Relaxed structures from a DFT study of O3 adsorbed on hydroxylated bixbyite Y2O3(111), with 3.1 bridging OH per nm²

They can include metastable forms and reference structures, such as a clean host or a free molecule. Learned potentials proposed many of the starting structures, and made any amorphous part.

A slab (H12O81Y48), relaxed in r2SCAN+rVV10 with the first 49 atoms held:
141
Lattice="14.9658 0 0 -7.4829 12.9608 0 0 0 28" pbc="T T F"
H -1.825 3.313 5.002
H 5.525 9.718 5.001
H -3.696 12.884 5
H 0.259 6.599 5.153
H -1.896 9.438 5.152
H 1.629 9.884 5.155
O -1.912 3.443 5.949
O 5.454 9.578 5.948
O -3.539 12.895 5.947
O 0.044 6.606 6.089
O -1.782 9.615 6.089
O 1.737 9.692 6.09
O 3.625 6.319 6.573
O -3.821 6.657 6.573
O 0.195 12.936 6.573
O 10.947 0.073 6.771
O 9.253 3.142 6.771
O 2.075 3.438 6.77
O 5.58 3.372 6.772
O 7.615 6.438 6.772
O 9.425 9.44 6.77
Y -1.958 5.545 7.085
Y 3.656 8.487 7.086
Y -1.699 11.879 7.085
Y 3.739 2.058 7.239
Y 7.326 2.067 7.162
Y 11.31 2.204 7.24
Y 9.509 5.306 7.162
Y 5.612 5.577 7.162
Y 7.397 8.688 7.24
Y 1.765 5.472 7.426
Y -0.001 8.637 7.362
Y -3.624 8.691 7.426
Y 1.857 11.748 7.427
Y 0.221 2.395 7.503
Y -5.519 11.567 7.505
Y 5.295 11.95 7.504
O 1.839 0.818 7.775
O 13.335 1.179 7.775
O 7.274 10.954 7.776
O 5.481 0.798 8.087
O 11.531 4.343 8.086
O -0.264 4.528 8.118
O 5.435 7.81 8.087
O 3.69 10.464 8.118
O -3.429 10.92 8.118
O -1.657 7.545 8.301
O 1.773 7.75 8.301
O -0.12 10.617 8.302
O 7.572 2.317 9.305
O 5.703 5.24 9.305
O 9.174 5.394 9.307
O 11.029 1.928 9.476
O 3.639 2.44 9.477
O 7.778 8.581 9.476
O 2.042 5.153 9.643
O -4.04 8.604 9.643
O 1.996 12.152 9.641
O 0.229 2.152 9.736
O -5.733 11.679 9.738
O 5.505 12.081 9.737
Y 2.1 0.943 10.113
Y 13.097 1.342 10.105
Y 7.253 10.663 10.114
Y 5.615 1.341 10.188
Y 10.992 4.186 10.187
Y 5.833 7.42 10.189
Y 0.005 4.335 10.333
Y -3.734 10.783 10.336
Y 3.73 10.796 10.329
Y 7.48 4.317 10.359
Y 9.129 1.217 10.482
Y 3.971 4.44 10.484
Y 1.875 7.291 10.535
Y 9.338 7.295 10.478
Y -2.104 7.683 10.533
Y 0.229 10.941 10.532
O -0.227 6.496 10.915
O 1.975 9.517 10.913
O -1.741 9.898 10.916
O 4.024 0.017 11.01
O 12.932 3.466 11.009
O 5.49 9.459 11.01
O 7.19 0.074 11.178
O 11.309 6.184 11.193
O 3.949 6.693 11.182
O 5.785 3.229 11.39
O 9.274 3.392 11.39
O 7.384 6.331 11.389
O 13.186 0.872 12.356
O 1.638 1.102 12.352
O 7.621 10.978 12.353
O 3.761 11.128 12.54
O 9.539 0.835 12.582
O 0.262 4.135 12.55
O 3.433 4.276 12.58
O 9.463 7.84 12.574
O -4.032 10.645 12.554
O 1.658 7.446 12.826
O -1.894 7.778 12.83
O 0.215 10.687 12.813
Y -1.749 3.126 13.198
Y -0.187 6.269 13.199
Y 2.155 9.642 13.163
Y 5.616 9.852 13.217
Y -1.919 10.019 13.179
Y -3.868 12.892 13.214
Y 7.487 12.949 13.296
Y 3.651 6.421 13.422
Y -3.792 6.59 13.43
Y 0.093 12.914 13.417
Y 9.354 3.052 13.539
Y 5.448 3.324 13.542
Y 7.622 6.573 13.542
Y 11.308 0.136 13.581
Y 1.951 3.083 13.577
Y 9.177 9.72 13.581
O 7.35 2.199 13.918
O -2.106 5.17 13.87
O 9.371 5.263 13.921
O 5.705 5.491 13.92
O 4.006 8.564 13.871
O -1.941 12.155 13.864
O 3.81 1.96 14.092
O 11.357 2.313 14.086
O 7.273 8.671 14.094
O -0.048 2.023 14.563
O 5.741 11.897 14.563
O -5.7 11.977 14.568
O 1.917 5.204 14.693
O -3.985 8.641 14.732
O 2.015 12 14.703
O -0.526 8.805 14.923
H -0.283 2.048 15.495
H 5.844 11.69 15.496
H -5.572 12.172 15.5
H 1.75 5.389 15.62
O -0.948 6.74 15.552
H 1.924 11.842 15.646
H -3.787 8.658 15.671
O -1.143 8.004 15.773

A slab (H12O81Y48), relaxed in r2SCAN+rVV10 with the first 49 atoms held:
141
Lattice="14.9658 0 0 -7.4829 12.9608 0 0 0 28" pbc="T T F"
H -1.825 3.313 5.002
H 5.525 9.718 5.001
H -3.696 12.884 5
H 0.259 6.599 5.153
H -1.896 9.438 5.152
H 1.629 9.884 5.155
O -1.912 3.443 5.949
O 5.454 9.578 5.948
O -3.539 12.895 5.947
O 0.044 6.606 6.089
O -1.782 9.615 6.089
O 1.737 9.692 6.09
O 3.625 6.319 6.573
O -3.821 6.657 6.573
O 0.195 12.936 6.573
O 10.947 0.073 6.771
O 9.253 3.142 6.771
O 2.075 3.438 6.77
O 5.58 3.372 6.772
O 7.615 6.438 6.772
O 9.425 9.44 6.77
Y -1.958 5.545 7.085
Y 3.656 8.487 7.086
Y -1.699 11.879 7.085
Y 3.739 2.058 7.239
Y 7.326 2.067 7.162
Y 11.31 2.204 7.24
Y 9.509 5.306 7.162
Y 5.612 5.577 7.162
Y 7.397 8.688 7.24
Y 1.765 5.472 7.426
Y -0.001 8.637 7.362
Y -3.624 8.691 7.426
Y 1.857 11.748 7.427
Y 0.221 2.395 7.503
Y -5.519 11.567 7.505
Y 5.295 11.95 7.504
O 1.839 0.818 7.775
O 13.335 1.179 7.775
O 7.274 10.954 7.776
O 5.481 0.798 8.087
O 11.531 4.343 8.086
O -0.264 4.528 8.118
O 5.435 7.81 8.087
O 3.69 10.464 8.118
O -3.429 10.92 8.118
O -1.657 7.545 8.301
O 1.773 7.75 8.301
O -0.12 10.617 8.302
O 7.574 2.319 9.3
O 5.706 5.244 9.303
O 9.172 5.393 9.302
O 11.033 1.929 9.475
O 3.64 2.438 9.473
O 7.771 8.583 9.473
O 2.043 5.152 9.64
O -4.047 8.611 9.636
O 2 12.15 9.641
O 0.232 2.152 9.737
O -5.733 11.679 9.738
O 5.501 12.079 9.738
Y 2.102 0.942 10.116
Y 13.097 1.342 10.112
Y 7.251 10.665 10.117
Y 5.619 1.342 10.189
Y 10.997 4.192 10.189
Y 5.829 7.42 10.192
Y 0.012 4.331 10.341
Y -3.732 10.783 10.337
Y 3.725 10.79 10.34
Y 7.483 4.318 10.357
Y 9.134 1.222 10.478
Y 3.975 4.437 10.476
Y 1.872 7.286 10.54
Y 9.335 7.294 10.472
Y -2.12 7.687 10.526
Y 0.231 10.947 10.529
O -0.235 6.503 10.9
O 1.969 9.502 10.93
O -1.739 9.902 10.913
O 4.029 0.012 11.008
O 12.941 3.472 11.011
O 5.487 9.46 11.015
O 7.198 0.086 11.173
O 11.293 6.19 11.176
O 3.942 6.689 11.184
O 5.794 3.228 11.385
O 9.277 3.395 11.387
O 7.385 6.334 11.384
O 13.186 0.869 12.355
O 1.647 1.095 12.352
O 7.622 10.981 12.352
O 9.551 0.845 12.577
O 0.278 4.158 12.575
O 3.454 4.257 12.563
O 9.453 7.847 12.567
O -4.013 10.634 12.557
O 3.755 11.126 12.552
O -1.914 7.799 12.818
O 0.215 10.719 12.781
O 1.654 7.411 12.859
Y -1.742 3.15 13.21
Y -0.276 6.298 13.168
Y 2.134 9.634 13.199
Y 5.612 9.855 13.22
Y -1.897 10.002 13.171
Y -3.863 12.881 13.21
Y -7.477 12.955 13.295
Y 3.674 6.396 13.446
Y -3.786 6.589 13.422
Y 0.106 12.921 13.414
Y 9.36 3.06 13.539
Y 5.459 3.325 13.536
Y 7.633 6.579 13.538
Y 11.316 0.138 13.583
Y 1.972 3.086 13.593
Y 9.181 9.722 13.582
O -2.116 5.189 13.848
O 7.358 2.201 13.915
O 9.37 5.265 13.917
O 5.726 5.49 13.905
O 4.004 8.555 13.867
O -1.931 12.142 13.869
O 3.834 1.943 14.071
O 11.361 2.32 14.093
O 7.274 8.677 14.098
O -0.039 2.028 14.565
O 5.744 11.898 14.566
O -5.695 11.977 14.564
O -4.001 8.641 14.738
O 2.011 12.034 14.697
O 2.219 5.07 14.803
O 0.223 9.06 14.867
H -0.263 2.047 15.499
O 0.079 6.948 15.525
H 5.847 11.694 15.499
H -5.565 12.167 15.497
H 1.873 5.365 15.649
H 1.893 11.82 15.626
H -3.818 8.642 15.681
O 0.43 8.164 15.829

A slab (H12O81Y48), relaxed in r2SCAN+rVV10 with the first 49 atoms held:
141
Lattice="14.9658 0 0 -7.4829 12.9608 0 0 0 28" pbc="T T F"
H -1.825 3.313 5.002
H 5.525 9.718 5.001
H -3.696 12.884 5
H 0.259 6.599 5.153
H -1.896 9.438 5.152
H 1.629 9.884 5.155
O -1.912 3.443 5.949
O 5.454 9.578 5.948
O -3.539 12.895 5.947
O 0.044 6.606 6.089
O -1.782 9.615 6.089
O 1.737 9.692 6.09
O 3.625 6.319 6.573
O -3.821 6.657 6.573
O 0.195 12.936 6.573
O 10.947 0.073 6.771
O 9.253 3.142 6.771
O 2.075 3.438 6.77
O 5.58 3.372 6.772
O 7.615 6.438 6.772
O 9.425 9.44 6.77
Y -1.958 5.545 7.085
Y 3.656 8.487 7.086
Y -1.699 11.879 7.085
Y 3.739 2.058 7.239
Y 7.326 2.067 7.162
Y 11.31 2.204 7.24
Y 9.509 5.306 7.162
Y 5.612 5.577 7.162
Y 7.397 8.688 7.24
Y 1.765 5.472 7.426
Y -0.001 8.637 7.362
Y -3.624 8.691 7.426
Y 1.857 11.748 7.427
Y 0.221 2.395 7.503
Y -5.519 11.567 7.505
Y 5.295 11.95 7.504
O 1.839 0.818 7.775
O 13.335 1.179 7.775
O 7.274 10.954 7.776
O 5.481 0.798 8.087
O 11.531 4.343 8.086
O -0.264 4.528 8.118
O 5.435 7.81 8.087
O 3.69 10.464 8.118
O -3.429 10.92 8.118
O -1.657 7.545 8.301
O 1.773 7.75 8.301
O -0.12 10.617 8.302
O 7.567 2.317 9.306
O 5.7 5.242 9.307
O 9.171 5.398 9.306
O 11.026 1.927 9.473
O 3.64 2.44 9.477
O 7.779 8.582 9.476
O 2.042 5.156 9.642
O -4.036 8.608 9.641
O 1.992 12.149 9.639
O 0.23 2.148 9.734
O -5.729 11.678 9.738
O 5.504 12.08 9.734
Y 2.101 0.942 10.113
Y 13.095 1.342 10.111
Y 7.254 10.664 10.113
Y 5.616 1.341 10.19
Y 10.992 4.186 10.188
Y 5.832 7.422 10.19
Y 0.003 4.325 10.33
Y -3.729 10.788 10.339
Y 3.731 10.801 10.332
Y 7.479 4.319 10.359
Y 9.129 1.217 10.478
Y 3.969 4.44 10.485
Y 1.869 7.291 10.538
Y 9.34 7.297 10.482
Y -2.104 7.683 10.516
Y 0.228 10.934 10.528
O -0.232 6.485 10.921
O 1.969 9.519 10.909
O -1.738 9.893 10.932
O 4.027 0.018 11.012
O 12.931 3.469 11.003
O 5.491 9.462 11.011
O 7.188 0.06 11.184
O 11.31 6.19 11.181
O 3.943 6.696 11.184
O 5.781 3.23 11.39
O 9.271 3.397 11.387
O 7.383 6.333 11.39
O 13.189 0.865 12.347
O 1.644 1.102 12.351
O 7.628 10.976 12.352
O 0.271 4.121 12.538
O -4.027 10.649 12.55
O 9.538 0.843 12.566
O 3.431 4.279 12.585
O 9.468 7.836 12.581
O 3.767 11.126 12.551
O 1.652 7.448 12.83
O -1.874 7.781 12.8
O 0.204 10.658 12.828
Y -1.759 3.148 13.208
Y -0.211 6.231 13.191
Y 2.189 9.632 13.173
Y 5.632 9.86 13.217
Y -1.955 10.001 13.222
Y -3.863 12.895 13.219
Y 7.483 12.955 13.29
Y 3.648 6.417 13.419
Y -3.772 6.553 13.421
Y 0.093 12.933 13.436
Y 9.353 3.05 13.538
Y 5.444 3.328 13.541
Y 7.628 6.575 13.543
Y 11.306 0.155 13.582
Y 1.947 3.076 13.575
Y 9.186 9.72 13.578
O -2.085 5.188 13.846
O 7.341 2.2 13.91
O 9.373 5.262 13.92
O 5.701 5.495 13.922
O 4.027 8.555 13.862
O -1.939 12.143 13.874
O 3.811 1.962 14.095
O 11.353 2.324 14.083
O 7.285 8.674 14.098
O -0.048 2.026 14.564
O 5.745 11.902 14.563
O -5.693 11.978 14.563
O 1.855 5.22 14.687
O -3.905 8.682 14.679
O 1.992 12.176 14.723
O -0.908 8.152 15.002
O 0.678 9.671 15.228
O 0.362 8.401 15.264
H -0.28 2.04 15.496
H 5.847 11.701 15.497
H -5.57 12.171 15.496
H 1.763 5.372 15.631
H -3.665 8.685 15.609
H 1.89 11.834 15.615

A slab (H12O81Y48), relaxed in r2SCAN+rVV10 with the first 49 atoms held:
141
Lattice="14.9658 0 0 -7.4829 12.9608 0 0 0 28" pbc="T T F"
H -1.825 3.313 5.002
H 5.525 9.718 5.001
H -3.696 12.884 5
H 0.259 6.599 5.153
H -1.896 9.438 5.152
H 1.629 9.884 5.155
O -1.912 3.443 5.949
O 5.454 9.578 5.948
O -3.539 12.895 5.947
O 0.044 6.606 6.089
O -1.782 9.615 6.089
O 1.737 9.692 6.09
O 3.625 6.319 6.573
O -3.821 6.657 6.573
O 0.195 12.936 6.573
O 10.947 0.073 6.771
O 9.253 3.142 6.771
O 2.075 3.438 6.77
O 5.58 3.372 6.772
O 7.615 6.438 6.772
O 9.425 9.44 6.77
Y -1.958 5.545 7.085
Y 3.656 8.487 7.086
Y -1.699 11.879 7.085
Y 3.739 2.058 7.239
Y 7.326 2.067 7.162
Y 11.31 2.204 7.24
Y 9.509 5.306 7.162
Y 5.612 5.577 7.162
Y 7.397 8.688 7.24
Y 1.765 5.472 7.426
Y -0.001 8.637 7.362
Y -3.624 8.691 7.426
Y 1.857 11.748 7.427
Y 0.221 2.395 7.503
Y -5.519 11.567 7.505
Y 5.295 11.95 7.504
O 1.839 0.818 7.775
O 13.335 1.179 7.775
O 7.274 10.954 7.776
O 5.481 0.798 8.087
O 11.531 4.343 8.086
O -0.264 4.528 8.118
O 5.435 7.81 8.087
O 3.69 10.464 8.118
O -3.429 10.92 8.118
O -1.657 7.545 8.301
O 1.773 7.75 8.301
O -0.12 10.617 8.302
O 7.573 2.314 9.305
O 5.703 5.243 9.307
O 9.17 5.393 9.305
O 11.03 1.926 9.477
O 3.641 2.442 9.476
O 7.778 8.582 9.476
O 2.048 5.156 9.642
O -4.044 8.609 9.641
O 1.995 12.148 9.643
O 0.231 2.152 9.736
O -5.737 11.684 9.738
O 5.501 12.079 9.736
Y 2.101 0.945 10.113
Y 13.096 1.343 10.112
Y 7.252 10.666 10.105
Y 5.62 1.337 10.189
Y 10.993 4.188 10.188
Y 5.841 7.421 10.188
Y 0.008 4.331 10.336
Y -3.736 10.788 10.329
Y 3.723 10.793 10.333
Y 7.484 4.315 10.359
Y 9.132 1.215 10.485
Y 3.975 4.435 10.478
Y 1.878 7.293 10.533
Y 9.344 7.293 10.482
Y -2.111 7.684 10.531
Y 0.227 10.934 10.536
O -0.222 6.5 10.915
O 1.967 9.512 10.916
O -1.75 9.908 10.913
O 4.025 0.02 11.01
O 12.936 3.472 11.01
O 5.495 9.461 11.009
O 7.191 0.069 11.183
O 11.302 6.185 11.178
O 3.952 6.698 11.193
O 5.787 3.225 11.389
O 9.274 3.39 11.391
O 7.388 6.33 11.39
O 13.189 0.863 12.352
O 1.644 1.107 12.352
O 7.614 10.979 12.356
O -4.039 10.65 12.539
O 3.768 11.116 12.55
O 9.543 0.83 12.581
O 0.277 4.143 12.554
O 3.441 4.271 12.575
O 9.469 7.839 12.582
O 1.689 7.427 12.831
O -1.884 7.799 12.812
O 0.201 10.669 12.826
Y -1.751 3.16 13.214
Y -0.239 6.286 13.178
Y 2.143 9.662 13.201
Y 5.647 9.879 13.198
Y -1.949 10.001 13.163
Y -3.86 12.893 13.216
Y 0.005 0.005 13.296
Y 3.668 6.378 13.431
Y -3.751 6.579 13.416
Y 0.092 12.907 13.422
Y 9.359 3.051 13.542
Y 5.459 3.31 13.542
Y 7.643 6.57 13.539
Y 11.317 0.143 13.577
Y 1.956 3.084 13.58
Y 9.191 9.722 13.58
O 7.354 2.19 13.921
O -2.078 5.197 13.863
O 9.383 5.261 13.919
O 5.719 5.48 13.922
O 4.055 8.548 13.868
O -1.941 12.143 13.871
O 3.816 1.959 14.093
O 11.36 2.315 14.092
O 7.28 8.675 14.087
O -0.042 2.032 14.567
O 5.751 11.903 14.564
O -5.694 11.98 14.563
O 1.992 5.183 14.734
O -3.917 8.704 14.701
O 2.016 12.008 14.69
O 0.119 8.091 14.927
H -0.275 2.045 15.499
H 5.848 11.688 15.495
H -5.565 12.173 15.495
H -3.736 8.705 15.644
O 2.122 8.749 15.552
H 1.937 11.772 15.618
H 1.878 5.341 15.675
O 1.123 7.951 15.773

A slab (H12O81Y48), relaxed in r2SCAN+rVV10 with the first 49 atoms held:
141
Lattice="14.9658 0 0 -7.4829 12.9608 0 0 0 28" pbc="T T F"
H -1.825 3.313 5.002
H 5.525 9.718 5.001
H -3.696 12.884 5
H 0.259 6.599 5.153
H -1.896 9.438 5.152
H 1.629 9.884 5.155
O -1.912 3.443 5.949
O 5.454 9.578 5.948
O -3.539 12.895 5.947
O 0.044 6.606 6.089
O -1.782 9.615 6.089
O 1.737 9.692 6.09
O 3.625 6.319 6.573
O -3.821 6.657 6.573
O 0.195 12.936 6.573
O 10.947 0.073 6.771
O 9.253 3.142 6.771
O 2.075 3.438 6.77
O 5.58 3.372 6.772
O 7.615 6.438 6.772
O 9.425 9.44 6.77
Y -1.958 5.545 7.085
Y 3.656 8.487 7.086
Y -1.699 11.879 7.085
Y 3.739 2.058 7.239
Y 7.326 2.067 7.162
Y 11.31 2.204 7.24
Y 9.509 5.306 7.162
Y 5.612 5.577 7.162
Y 7.397 8.688 7.24
Y 1.765 5.472 7.426
Y -0.001 8.637 7.362
Y -3.624 8.691 7.426
Y 1.857 11.748 7.427
Y 0.221 2.395 7.503
Y -5.519 11.567 7.505
Y 5.295 11.95 7.504
O 1.839 0.818 7.775
O 13.335 1.179 7.775
O 7.274 10.954 7.776
O 5.481 0.798 8.087
O 11.531 4.343 8.086
O -0.264 4.528 8.118
O 5.435 7.81 8.087
O 3.69 10.464 8.118
O -3.429 10.92 8.118
O -1.657 7.545 8.301
O 1.773 7.75 8.301
O -0.12 10.617 8.302
O 7.572 2.328 9.299
O 5.699 5.244 9.302
O 9.167 5.396 9.3
O 11.032 1.935 9.473
O 3.636 2.436 9.478
O 7.769 8.588 9.473
O 2.044 5.152 9.638
O -4.035 8.605 9.644
O 2.002 12.161 9.641
O 0.233 2.15 9.738
O -5.723 11.667 9.745
O 5.499 12.082 9.742
Y 2.104 0.934 10.114
Y 13.096 1.341 10.095
Y 7.25 10.665 10.116
Y 5.616 1.346 10.186
Y 10.99 4.199 10.185
Y 5.826 7.425 10.188
Y 0.016 4.34 10.331
Y 3.716 10.794 10.346
Y 7.474 4.325 10.353
Y -3.718 10.766 10.356
Y 9.131 1.233 10.472
Y 3.972 4.438 10.478
Y 1.879 7.293 10.526
Y 9.33 7.3 10.463
Y -2.108 7.66 10.538
Y 0.235 10.959 10.521
O -0.22 6.497 10.927
O 1.963 9.51 10.924
O -1.717 9.859 10.949
O 4.034 0.004 11.015
O 12.941 3.474 10.992
O 5.477 9.465 11.018
O 7.203 0.109 11.167
O 11.279 6.192 11.185
O 3.95 6.688 11.178
O 5.785 3.233 11.385
O 9.27 3.409 11.386
O 7.375 6.335 11.384
O 13.184 0.89 12.361
O 1.643 1.092 12.352
O 7.614 10.986 12.352
O 9.564 0.883 12.58
O 0.259 4.139 12.564
O 3.436 4.263 12.572
O 9.433 7.858 12.555
O -3.991 10.617 12.586
O 3.733 11.143 12.568
O 0.245 10.78 12.746
O 1.669 7.413 12.809
O -1.902 7.734 12.873
Y -1.718 3.112 13.154
Y -0.146 6.28 13.229
Y 2.087 9.61 13.21
Y 5.589 9.857 13.223
Y -1.817 9.999 13.218
Y -3.855 12.867 13.214
Y -7.476 12.947 13.298
Y 3.659 6.408 13.423
Y 11.109 6.626 13.425
Y 0.111 12.946 13.413
Y 9.343 3.081 13.531
Y 5.445 3.326 13.534
Y 7.599 6.592 13.537
Y 11.304 0.137 13.592
Y 1.968 3.07 13.584
Y 9.168 9.726 13.587
O -2.148 5.201 13.844
O 7.353 2.227 13.908
O 9.351 5.283 13.924
O 5.701 5.493 13.915
O 3.981 8.56 13.862
O -1.915 12.134 13.869
O 3.826 1.94 14.08
O 11.376 2.371 14.082
O 7.251 8.683 14.09
O -0.044 2.024 14.558
O 5.735 11.909 14.568
O -5.702 11.979 14.566
O 1.976 5.17 14.687
O 0.068 9.221 14.748
O 1.995 12.152 14.735
O -4.11 8.577 14.782
H -0.282 2.053 15.488
O -0.131 7.104 15.534
H 5.839 11.702 15.5
H -5.569 12.167 15.499
H 1.725 5.448 15.572
H 1.863 11.888 15.649
H -3.89 8.581 15.716
O -0.032 8.373 15.845

A slab (H12O81Y48), relaxed in r2SCAN+rVV10 with the first 49 atoms held:
141
Lattice="14.9658 0 0 -7.4829 12.9608 0 0 0 28" pbc="T T F"
H -1.825 3.313 5.002
H 5.525 9.718 5.001
H -3.696 12.884 5
H 0.259 6.599 5.153
H -1.896 9.438 5.152
H 1.629 9.884 5.155
O -1.912 3.443 5.949
O 5.454 9.578 5.948
O -3.539 12.895 5.947
O 0.044 6.606 6.089
O -1.782 9.615 6.089
O 1.737 9.692 6.09
O 3.625 6.319 6.573
O -3.821 6.657 6.573
O 0.195 12.936 6.573
O 10.947 0.073 6.771
O 9.253 3.142 6.771
O 2.075 3.438 6.77
O 5.58 3.372 6.772
O 7.615 6.438 6.772
O 9.425 9.44 6.77
Y -1.958 5.545 7.085
Y 3.656 8.487 7.086
Y -1.699 11.879 7.085
Y 3.739 2.058 7.239
Y 7.326 2.067 7.162
Y 11.31 2.204 7.24
Y 9.509 5.306 7.162
Y 5.612 5.577 7.162
Y 7.397 8.688 7.24
Y 1.765 5.472 7.426
Y -0.001 8.637 7.362
Y -3.624 8.691 7.426
Y 1.857 11.748 7.427
Y 0.221 2.395 7.503
Y -5.519 11.567 7.505
Y 5.295 11.95 7.504
O 1.839 0.818 7.775
O 13.335 1.179 7.775
O 7.274 10.954 7.776
O 5.481 0.798 8.087
O 11.531 4.343 8.086
O -0.264 4.528 8.118
O 5.435 7.81 8.087
O 3.69 10.464 8.118
O -3.429 10.92 8.118
O -1.657 7.545 8.301
O 1.773 7.75 8.301
O -0.12 10.617 8.302
O 7.573 2.324 9.298
O 5.702 5.242 9.301
O 9.168 5.394 9.3
O 11.035 1.932 9.474
O 3.637 2.435 9.475
O 7.769 8.584 9.474
O 2.042 5.154 9.64
O -4.042 8.61 9.643
O 2.004 12.16 9.638
O 0.234 2.155 9.739
O -5.73 11.672 9.746
O 5.499 12.079 9.74
Y 2.102 0.937 10.117
Y 13.098 1.341 10.104
Y 7.25 10.663 10.112
Y 5.615 1.343 10.187
Y 10.995 4.197 10.186
Y 5.827 7.418 10.188
Y 0.014 4.343 10.34
Y 3.715 10.791 10.341
Y 7.478 4.319 10.353
Y -3.723 10.773 10.353
Y 9.134 1.231 10.473
Y 3.972 4.436 10.474
Y 1.881 7.294 10.535
Y 9.334 7.295 10.466
Y -2.113 7.679 10.538
Y 0.234 10.961 10.514
O -0.222 6.51 10.926
O 1.962 9.509 10.93
O -1.723 9.889 10.927
O 4.03 0.006 11.015
O 12.942 3.472 11.001
O 5.477 9.46 11.012
O 7.205 0.109 11.165
O 11.284 6.192 11.178
O 3.949 6.682 11.183
O 5.789 3.229 11.384
O 9.273 3.401 11.384
O 7.379 6.331 11.385
O 13.183 0.87 12.359
O 1.638 1.087 12.352
O 7.604 10.968 12.36
O 9.562 0.869 12.582
O 0.267 4.153 12.573
O 3.442 4.253 12.565
O 9.434 7.849 12.563
O -4 10.614 12.587
O 3.742 11.132 12.56
O 0.24 10.775 12.735
O 1.671 7.41 12.842
O -1.922 7.781 12.842
Y -1.723 3.131 13.18
Y -0.226 6.303 13.218
Y 2.082 9.646 13.222
Y 5.597 9.862 13.202
Y -1.817 10.001 13.197
Y -3.858 12.87 13.219
Y 7.488 12.947 13.299
Y 3.659 6.37 13.433
Y -3.809 6.605 13.425
Y 0.104 12.941 13.409
Y 9.347 3.072 13.532
Y 5.448 3.312 13.535
Y 7.617 6.573 13.535
Y 11.314 0.129 13.588
Y 1.967 3.075 13.592
Y 9.181 9.715 13.594
O -2.12 5.184 13.838
O 7.356 2.216 13.911
O 9.359 5.269 13.916
O 5.71 5.484 13.912
O 3.978 8.542 13.859
O -1.918 12.146 13.859
O 3.826 1.937 14.078
O 11.366 2.342 14.085
O 7.243 8.672 14.09
O -0.043 2.018 14.562
O 5.735 11.894 14.566
O -5.703 11.971 14.569
O 2.094 5.114 14.745
O 0.092 9.22 14.748
O 2.005 12.053 14.697
O -4.124 8.555 14.793
H -0.271 2.054 15.495
O -0.124 7.101 15.524
H 5.841 11.683 15.497
H -5.573 12.161 15.502
H 1.781 5.416 15.602
H 1.861 11.818 15.617
H -3.886 8.572 15.723
O 0.068 8.36 15.838
